Relaxed structures: Fm-3m TiN(100) on F-43m ScPtSb(100)

9 cells of TiN(100) on 4 of ScPtSb(100), with [01-1] along [01-1]; the film is strained by −0.2% and −0.2% in the plane and +0.3% along its normal. The learned potential PET-MAD placed the film on the substrate, for up to three pairs of terminations. DFT then relaxed up to 6 Å on each side of the interface, with the rest of the substrate held and the rest of the film rigid, and the same atoms of each slab alone.

The interface (54 N, 28 Pt, 28 Sb, 28 Sc and 54 Ti atoms), relaxed in r2SCAN+rVV10:
192
Lattice="0 8.9639 0 -8.9639 0 0 0 0 48" pbc="T T F"
Pt -2.237 4.48 6.955
Pt -6.719 8.962 6.955
Sb -6.719 2.415 7.947
Sb -2.237 6.897 7.947
Sb -2.239 2.065 7.952
Sb -6.721 6.547 7.952
Sc -4.448 0.001 8.135
Sc -0.029 0.002 8.133
Sc -8.93 4.483 8.135
Sc -4.511 4.484 8.133
Pt -8.961 2.242 9.654
Pt -4.48 2.243 9.654
Pt -8.962 6.724 9.654
Pt -4.479 6.724 9.654
Sb -8.958 0.001 11.236
Sb -4.483 0.001 11.236
Sc -6.719 2.247 11.214
Sc -2.237 2.239 11.213
Sb -4.476 4.483 11.236
Sb -0.001 4.483 11.236
Sc -6.719 6.721 11.213
Sc -2.237 6.729 11.214
Pt -6.723 0 12.801
Pt -2.241 0 12.801
Pt -6.723 4.482 12.801
Pt -2.241 4.482 12.801
Sc -4.482 0 14.385
Sc 0 0 14.385
Sb -6.723 2.241 14.385
Sb -2.241 2.241 14.385
Sc -4.482 4.482 14.385
Sc 0 4.482 14.385
Sb -6.723 6.723 14.385
Sb -2.241 6.723 14.385
Pt -4.482 2.241 15.97
Pt 0 2.241 15.97
Pt -4.482 6.723 15.97
Pt 0 6.723 15.97
Sb -4.482 0 17.555
Sb 0 0 17.555
Sc -6.723 2.241 17.555
Sc -2.241 2.241 17.555
Sb -4.482 4.482 17.555
Sb 0 4.482 17.555
Sc -6.723 6.723 17.555
Sc -2.241 6.723 17.555
Pt -6.723 0 19.139
Pt -2.241 0 19.139
Pt -6.723 4.482 19.139
Pt -2.241 4.482 19.139
Sc -4.482 0 20.724
Sc 0 0 20.724
Sb -6.723 2.241 20.724
Sb -2.241 2.241 20.724
Sc -4.482 4.482 20.724
Sc 0 4.482 20.724
Sb -6.723 6.723 20.724
Sb -2.241 6.723 20.724
Pt -4.482 2.241 22.308
Pt 0 2.241 22.308
Pt -4.482 6.723 22.308
Pt 0 6.723 22.308
Sc -6.732 2.241 23.896
Sc -2.233 2.241 23.894
Sb -4.483 4.487 23.88
Sb -0.001 4.485 23.882
Sc -6.728 6.723 23.899
Sc -2.238 6.723 23.897
Sb -4.483 8.959 23.879
Sb -0.001 8.961 23.881
Pt -6.741 0.014 25.44
Pt -2.227 0.014 25.437
Pt -6.741 4.468 25.441
Pt -2.227 4.468 25.438
Sc -4.485 0.19 26.956
Sc -4.485 4.297 26.956
Sb -6.701 2.241 27.102
Sb -2.273 2.242 27.096
Sc -0.001 4.526 27.088
Sb -6.935 6.723 27.106
Sb -2.02 6.723 27.099
Sc -0.001 8.918 27.084
Pt -4.475 6.725 27.864
Pt -0.009 2.237 28.493
N -6.009 5.195 30.421
N -3.006 5.194 30.421
N -0.026 5.226 30.356
Ti -4.511 6.714 30.449
N -6.01 8.234 30.423
N -3.005 8.235 30.422
N -0.026 8.204 30.358
Ti -7.455 0.711 30.491
Ti -1.557 0.711 30.491
N -5.991 2.232 30.455
N -3.024 2.232 30.452
N -0.026 2.233 30.539
Ti -7.455 3.755 30.491
Ti -1.558 3.754 30.491
Ti -7.498 6.715 30.466
Ti -1.52 6.715 30.464
Ti -4.508 0.754 30.554
Ti -4.508 3.709 30.554
N -7.495 0.726 32.502
N -4.508 0.739 32.516
N -1.521 0.726 32.501
N -7.495 3.739 32.502
N -4.508 3.726 32.516
N -1.521 3.739 32.501
Ti -0.027 5.213 32.542
N -7.505 6.714 32.489
N -4.508 6.714 32.494
N -1.511 6.714 32.488
Ti -0.027 8.216 32.542
Ti -6.029 2.232 32.592
Ti -2.986 2.232 32.591
Ti -0.026 2.232 32.556
Ti -5.997 5.238 32.574
Ti -3.019 5.238 32.573
Ti -5.998 8.19 32.574
Ti -3.018 8.191 32.573
Ti -7.489 0.738 34.636
Ti -4.508 0.743 34.639
Ti -1.526 0.738 34.636
Ti -7.489 3.727 34.636
Ti -4.508 3.721 34.639
Ti -1.526 3.727 34.635
Ti -7.495 6.714 34.619
Ti -4.508 6.714 34.623
Ti -1.521 6.714 34.619
N -6 2.232 34.675
N -3.015 2.232 34.675
N -0.026 2.232 34.652
N -6.003 5.221 34.665
N -3.012 5.221 34.665
N -0.026 5.221 34.654
N -6.003 8.208 34.666
N -3.012 8.208 34.665
N -0.026 8.207 34.655
N -7.494 0.738 36.731
N -4.506 0.738 36.731
N -1.518 0.738 36.731
N -7.494 3.726 36.731
N -4.506 3.726 36.731
N -1.518 3.726 36.731
N -7.494 6.714 36.731
N -4.506 6.714 36.731
N -1.518 6.714 36.731
Ti -6.002 2.233 36.761
Ti -3.014 2.233 36.761
Ti -0.026 2.233 36.761
Ti -6.002 5.221 36.761
Ti -3.014 5.221 36.761
Ti -0.026 5.221 36.761
Ti -6.002 8.209 36.761
Ti -3.014 8.209 36.761
Ti -0.026 8.209 36.761
Ti -7.495 0.737 38.842
Ti -4.507 0.737 38.842
Ti -1.519 0.737 38.842
Ti -7.495 3.725 38.842
Ti -4.507 3.725 38.842
Ti -1.519 3.725 38.842
Ti -7.495 6.713 38.842
Ti -4.507 6.713 38.842
Ti -1.519 6.713 38.842
N -6 2.232 38.862
N -3.011 2.232 38.862
N -0.024 2.232 38.862
N -6 5.219 38.862
N -3.011 5.219 38.862
N -0.024 5.219 38.862
N -6 8.207 38.862
N -3.011 8.207 38.862
N -0.024 8.207 38.862
Ti -5.999 2.231 40.845
Ti -3.011 2.231 40.845
Ti -0.023 2.231 40.845
Ti -5.999 5.219 40.845
Ti -3.011 5.219 40.845
Ti -0.023 5.219 40.845
Ti -5.999 8.207 40.845
Ti -3.011 8.207 40.845
Ti -0.023 8.207 40.845
N -7.492 0.739 41.029
N -4.504 0.739 41.029
N -1.516 0.739 41.029
N -7.492 3.727 41.029
N -4.504 3.727 41.029
N -1.516 3.727 41.029
N -7.492 6.715 41.029
N -4.504 6.715 41.029
N -1.516 6.715 41.029

The strained slab of Fm-3m TiN(100) alone (54 N and 54 Ti atoms), relaxed in r2SCAN+rVV10:
108
Lattice="0 8.9639 0 -8.9639 0 0 0 0 24" pbc="T T F"
N -5.999 2.232 6.692
N -3.011 2.232 6.692
N -0.023 2.232 6.692
N -5.999 5.22 6.692
N -3.011 5.22 6.692
N -0.023 5.22 6.692
N -5.999 8.208 6.692
N -3.011 8.208 6.692
N -0.023 8.208 6.692
Ti -7.493 0.738 6.862
Ti -4.505 0.738 6.862
Ti -1.517 0.738 6.862
Ti -7.493 3.726 6.862
Ti -4.505 3.726 6.862
Ti -1.517 3.726 6.862
Ti -7.493 6.714 6.862
Ti -4.505 6.714 6.862
Ti -1.517 6.714 6.862
N -7.493 0.738 8.83
N -4.505 0.738 8.83
N -1.517 0.738 8.83
N -7.493 3.726 8.83
N -4.505 3.726 8.83
N -1.517 3.726 8.83
N -7.493 6.714 8.83
N -4.505 6.714 8.83
N -1.517 6.714 8.83
Ti -5.999 2.232 8.893
Ti -3.011 2.232 8.893
Ti -0.023 2.232 8.893
Ti -5.999 5.22 8.893
Ti -3.011 5.22 8.893
Ti -0.023 5.22 8.893
Ti -5.999 8.208 8.893
Ti -3.011 8.208 8.893
Ti -0.023 8.208 8.893
Ti -7.493 0.738 10.935
Ti -4.505 0.738 10.935
Ti -1.517 0.738 10.935
Ti -7.493 3.726 10.935
Ti -4.505 3.726 10.935
Ti -1.517 3.726 10.935
Ti -7.493 6.714 10.935
Ti -4.505 6.714 10.935
Ti -1.517 6.714 10.935
N -5.999 2.232 10.982
N -3.011 2.232 10.982
N -0.023 2.232 10.982
N -5.999 5.22 10.982
N -3.011 5.22 10.982
N -0.023 5.22 10.982
N -5.999 8.208 10.982
N -3.011 8.208 10.982
N -0.023 8.208 10.982
N -7.491 0.737 13.045
N -4.503 0.737 13.045
N -1.515 0.737 13.045
N -7.491 3.725 13.045
N -4.503 3.725 13.045
N -1.515 3.725 13.045
N -7.491 6.713 13.045
N -4.503 6.713 13.045
N -1.515 6.713 13.045
Ti -6 2.232 13.075
Ti -3.011 2.232 13.075
Ti -0.024 2.232 13.075
Ti -6 5.22 13.075
Ti -3.011 5.22 13.075
Ti -0.024 5.22 13.075
Ti -6 8.208 13.075
Ti -3.011 8.208 13.075
Ti -0.024 8.208 13.075
Ti -7.493 0.737 15.156
Ti -4.505 0.737 15.156
Ti -1.517 0.737 15.156
N -5.997 2.231 15.176
N -3.009 2.231 15.176
N -0.021 2.231 15.176
Ti -7.493 3.725 15.156
Ti -4.505 3.725 15.156
Ti -1.517 3.725 15.156
N -5.997 5.219 15.176
N -3.009 5.219 15.176
N -0.021 5.219 15.176
Ti -7.493 6.713 15.156
Ti -4.505 6.713 15.156
Ti -1.517 6.713 15.156
N -5.997 8.207 15.176
N -3.009 8.207 15.176
N -0.021 8.207 15.176
Ti -5.997 2.23 17.159
Ti -3.009 2.23 17.159
Ti -0.021 2.23 17.159
Ti -5.997 5.218 17.159
Ti -3.009 5.218 17.159
Ti -0.021 5.218 17.159
Ti -5.997 8.206 17.159
Ti -3.009 8.206 17.159
Ti -0.021 8.206 17.159
N -7.489 0.738 17.343
N -4.502 0.738 17.343
N -1.514 0.738 17.343
N -7.489 3.726 17.343
N -4.502 3.726 17.343
N -1.514 3.726 17.343
N -7.489 6.714 17.343
N -4.502 6.714 17.343
N -1.514 6.714 17.343
